Relaxed structures: Cu2Al3 with Pt on 2 of 8 Cu sites and Ga on 1 of 12 Al sites

The cell and atoms relaxed within their starting symmetry. The learned potential PET-MAD chose the sites of any additives.

The crystal (Al11Cu6GaPt2), relaxed in r2SCAN:
20
Lattice="6.5147 0.0475 -0.0129 -1.2101 6.3739 0.0008 -2.6665 -3.2126 7.205" pbc="T T T"
Al 2.67 3.17 0.01
Al 3.773 -0.428 1.193
Cu 1.9 1.104 1.193
Al -0.016 2.716 1.194
Pt 4.576 4.37 1.174
Cu -0.594 0.514 2.39
Ga 4.001 2.043 2.417
Cu 2.046 3.686 2.403
Al 0.164 5.257 2.391
Al 1.339 1.623 3.585
Al -2.518 4.713 3.613
Al 2.518 -2.062 4.789
Pt 0.583 -0.471 4.786
Al -1.413 1.139 4.819
Cu 3.234 2.719 4.81
Cu -1.951 -1.122 6.009
Al 2.686 0.492 5.988
Cu 0.704 2.124 5.987
Al -1.191 3.648 6.004
Al -2.645 -3.196 7.186
